Relaxed structures from a DFT study of gaseous ReH3; name: rhenium trihydride

They can include metastable forms and fragments. An ion may have rearranged or come apart. Learned potentials proposed many of the starting structures.

The neutral form of ReH3 (3 H and 1 Re atoms, quintet), relaxed in ωB97X-D3(BJ):
4
pbc="F F F"
Re -0.17 -0.077 0.012
H 0.683 0.947 -1.011
H 1.27 -0.075 0.876
H -1.784 -0.795 0.122

The cation of ReH3 (3 H and 1 Re atoms, charge +1, quartet), relaxed in ωB97X-D3(BJ):
4
pbc="F F F"
Re 0.343 -0.539 -0.091
H 0.369 0.689 -1.155
H 0.564 0.411 1.209
H -1.276 -0.561 0.037

The anion of ReH3 (3 H and 1 Re atoms, charge -1, quartet), relaxed in ωB97X-D3(BJ):
4
pbc="F F F"
Re -0.226 -0.092 0.011
H 0.861 0.82 -0.914
H 1.262 0.049 0.808
H -1.897 -0.776 0.094
